Relaxed surfaces of NHfTi (P3m1)

Miller indices refer to the conventional cell with roughly a = 3.1 Å, c = 4.9 Å. A slab's termination, or an adsorbate's site, needn't be the most stable one. Unless it was free, the lattice is the bulk crystal's, which may come from another functional.

A (01-11) slab (4 Hf, 4 N and 4 Ti atoms, net moment 1.8 μB), relaxed in r2SCAN with the first 6 atoms held:
12
Lattice="3.1218 0 0 -1.5609 5.6568 0 0 0 22.541" pbc="T T F"
Ti 0 4.301 6.44
N 1.561 5.648 6.445
Hf 1.561 1.54 6.694
Ti 1.561 5.536 8.625
N 1.561 1.3 8.878
Hf 0 2.885 9.041
Ti 1.561 1.158 11.023
N 0 2.608 11.236
Hf 1.561 4.228 11.368
Ti 0 2.501 13.255
N 1.561 3.9 13.624
Hf 0 5.412 13.743

A (01-11) slab (4 Hf, 4 N and 4 Ti atoms, net moment 1.9 μB), relaxed in r2SCAN with the first 6 atoms held:
12
Lattice="3.1218 0 0 -1.5609 5.6568 0 0 0 22.541" pbc="T T F"
Hf 0 5.385 6.268
N 1.561 3.872 6.375
Ti 0 2.471 6.755
Hf 1.561 4.177 8.625
N 0 2.592 8.788
Ti 1.561 1.171 9.041
Hf 0 2.884 11.014
N 1.561 1.289 11.173
Ti 1.561 5.51 11.323
Hf 1.561 1.496 13.328
N 1.561 5.612 13.548
Ti 0 4.27 13.564

A (01-11) slab with F added as an adsorbate (1 F, 12 Hf, 12 N and 12 Ti atoms, net moment 4.5 μB), relaxed in r2SCAN with the first 18 atoms held:
37
Lattice="-4.6826 5.6568 0 -4.6826 -5.6568 0 0 0 22.541" pbc="T T F"
Ti -7.804 -1.356 6.44
Ti -4.683 -1.356 6.44
Ti -1.561 -1.356 6.44
N -6.244 -0.008 6.445
N -3.122 -0.008 6.445
N -4.683 5.648 6.445
Hf -7.804 1.54 6.694
Hf -4.683 1.54 6.694
Hf -1.561 1.54 6.694
Ti -6.244 -0.121 8.625
Ti -3.122 -0.121 8.625
Ti -4.683 5.536 8.625
N -7.804 1.3 8.878
N -4.683 1.3 8.878
N -1.561 1.3 8.878
Hf -4.683 -2.772 9.041
Hf -6.244 2.885 9.041
Hf -3.122 2.885 9.041
Ti -7.801 1.154 11.028
Ti -4.683 1.15 11.012
Ti -1.564 1.154 11.028
N -4.683 -3.042 11.242
N -6.241 2.609 11.231
N -3.125 2.609 11.231
Hf -6.245 -1.429 11.366
Hf -3.12 -1.429 11.366
Hf -4.683 4.244 11.371
Ti -4.682 -3.193 13.246
Ti -6.23 2.497 13.236
Ti -3.136 2.496 13.236
N -6.242 -1.774 13.624
N -3.123 -1.774 13.624
N -4.683 3.895 13.608
Hf -7.791 -0.254 13.748
Hf -4.683 -0.266 13.748
Hf -1.574 -0.254 13.748
F -4.683 -4.724 14.77
